Relaxed structures: F-43m InP(110) on Fm-3m Cs2SnCl6(110)

3 cells of InP(110) on 1 of Cs2SnCl6(110), with [1-1-2] along [1-10]; the film is strained by +0.9% and +0.9% in the plane and −0.6% along its normal. The learned potential PET-MAD placed the film on the substrate, for up to three pairs of terminations. DFT then relaxed up to 6 Å on each side of the interface, with the rest of the substrate held and the rest of the film rigid, and the same atoms of each slab alone.

The interface (30 Cl, 10 Cs, 33 In, 33 P and 5 Sn atoms), relaxed in r2SCAN+rVV10:
111
Lattice="7.2744 0 0 0 10.2876 0 0 0 56" pbc="T T F"
Cl 5.512 0.003 7.405
Cl 1.758 10.284 7.406
Cl 0.001 2.454 9.132
Cl 7.268 7.829 9.126
Sn 7.272 10.285 9.067
Cs 3.639 2.467 9.168
Cs 3.639 7.818 9.159
Cl 1.714 10.283 10.856
Cl 5.558 10.285 10.856
Cl 1.918 5.147 11.014
Cl 5.355 5.141 11.011
Cs 0.002 2.559 12.756
Cl 3.631 2.695 12.767
Sn 3.638 5.145 12.772
Cl 3.639 7.597 12.767
Cs 0.002 7.729 12.756
Cl 1.904 5.144 14.503
Cl 5.371 5.144 14.503
Cl 1.734 0 14.673
Cl 5.541 0 14.673
Sn 0 0 16.406
Cl 0 2.452 16.406
Cs 3.637 2.572 16.406
Cs 3.637 7.716 16.406
Cl 0 7.836 16.406
Cl 1.734 0 18.14
Cl 5.541 0 18.14
Cl 1.904 5.144 18.31
Cl 5.371 5.144 18.31
Sn 3.638 5.175 20.037
Cl 3.64 7.609 20.04
Cs 7.267 7.755 20.024
Cs 0.005 2.485 20.125
Cl 3.64 2.721 20.057
Cl 1.91 5.183 21.795
Cl 5.382 5.184 21.79
Cl 1.809 10.101 22.016
Cl 5.486 10.144 22.078
Cs 3.678 2.563 23.536
Cl 0.103 2.487 23.654
Cs 3.618 7.647 23.817
Sn 0.076 10.267 23.848
Cl 0.56 7.061 25.626
Cl 2.744 0.126 25.691
Cl 5.911 1.159 26.543
P 2.025 3.682 27.4
P 4.394 7.034 27.44
In 6.788 7.75 27.731
In 2.13 1.218 27.852
P 7.048 0.093 27.955
In 4.247 4.617 28.099
In 0.972 4.42 29.626
In 3.371 7.825 29.632
P 0.93 6.999 29.724
P 3.356 0.108 29.778
P 5.815 3.555 29.776
In 5.728 1.004 29.938
In 2.146 1.012 31.845
P 2.132 3.578 31.79
P 4.542 7.005 31.794
In 6.981 7.804 31.819
P 7.03 0.088 31.9
In 4.56 4.441 31.851
P 3.363 0.123 33.901
In 5.776 0.987 33.902
P 5.788 3.552 33.901
In 0.926 4.417 33.902
P 0.938 6.981 33.901
In 3.351 7.846 33.902
P 7 0.123 35.971
In 2.139 0.987 35.971
P 2.151 3.552 35.971
In 4.564 4.417 35.971
P 4.576 6.981 35.971
In 6.988 7.846 35.971
P 3.363 0.123 38.04
In 5.776 0.987 38.041
P 5.788 3.552 38.04
In 0.926 4.417 38.041
P 0.938 6.981 38.04
In 3.351 7.846 38.041
P 7 0.123 40.11
In 2.139 0.987 40.11
P 2.151 3.552 40.11
In 4.564 4.417 40.11
P 4.576 6.981 40.11
In 6.988 7.846 40.11
P 3.363 0.123 42.179
In 5.776 0.987 42.179
P 5.788 3.552 42.179
In 0.926 4.417 42.179
P 0.938 6.981 42.179
In 3.351 7.846 42.179
In 2.122 1.001 44.212
In 4.547 4.43 44.212
In 6.972 7.86 44.212
P 6.976 0.141 44.271
P 2.126 3.57 44.271
P 4.551 6.999 44.271
P 3.36 0.128 46.297
P 5.784 3.557 46.297
P 0.935 6.986 46.297
In 5.763 1 46.389
In 0.913 4.429 46.389
In 3.338 7.859 46.389
In 1.795 1.229 47.933
In 4.22 4.659 47.933
In 6.645 8.088 47.933
P 6.86 0.221 48.585
P 2.01 3.65 48.585
P 4.435 7.08 48.585

The strained slab of F-43m InP(110) alone (33 In and 33 P atoms), relaxed in r2SCAN+rVV10:
66
Lattice="7.2744 0 0 0 10.2876 0 0 0 34.56" pbc="T T F"
P 6.853 0.235 6.724
P 2.003 3.664 6.724
P 4.428 7.093 6.724
In 1.793 1.241 7.38
In 4.218 4.67 7.38
In 6.643 8.099 7.38
In 5.771 1.002 8.919
In 0.922 4.431 8.919
In 3.347 7.86 8.919
P 3.359 0.135 9.021
P 5.784 3.564 9.021
P 0.935 6.993 9.021
P 6.972 0.15 11.049
P 2.122 3.579 11.049
P 4.547 7.008 11.049
In 2.121 1.008 11.1
In 4.546 4.438 11.1
In 6.971 7.867 11.1
P 3.36 0.133 13.141
In 5.773 0.997 13.141
P 5.785 3.562 13.141
In 0.924 4.426 13.141
P 0.936 6.991 13.141
In 3.348 7.856 13.141
P 6.998 0.133 15.21
In 2.136 0.997 15.211
P 2.148 3.562 15.21
In 4.561 4.426 15.211
P 4.573 6.991 15.21
In 6.986 7.856 15.211
P 3.36 0.133 17.28
In 5.773 0.997 17.28
P 5.785 3.562 17.28
In 0.924 4.426 17.28
P 0.936 6.991 17.28
In 3.348 7.856 17.28
P 6.998 0.133 19.349
In 2.136 0.997 19.349
P 2.148 3.562 19.349
In 4.561 4.426 19.349
P 4.573 6.991 19.349
In 6.986 7.856 19.349
P 3.36 0.133 21.418
In 5.773 0.997 21.419
P 5.785 3.562 21.418
In 0.924 4.426 21.419
P 0.936 6.991 21.418
In 3.348 7.856 21.419
P 6.973 0.151 23.511
In 2.12 1.011 23.452
P 2.123 3.58 23.511
In 4.544 4.44 23.452
P 4.548 7.009 23.511
In 6.969 7.869 23.452
P 3.357 0.138 25.537
P 5.782 3.567 25.537
P 0.932 6.996 25.537
In 5.76 1.01 25.628
In 0.91 4.439 25.628
In 3.335 7.869 25.628
In 1.792 1.239 27.173
In 4.217 4.668 27.173
In 6.642 8.097 27.173
P 6.857 0.231 27.824
P 2.007 3.66 27.824
P 4.432 7.089 27.824
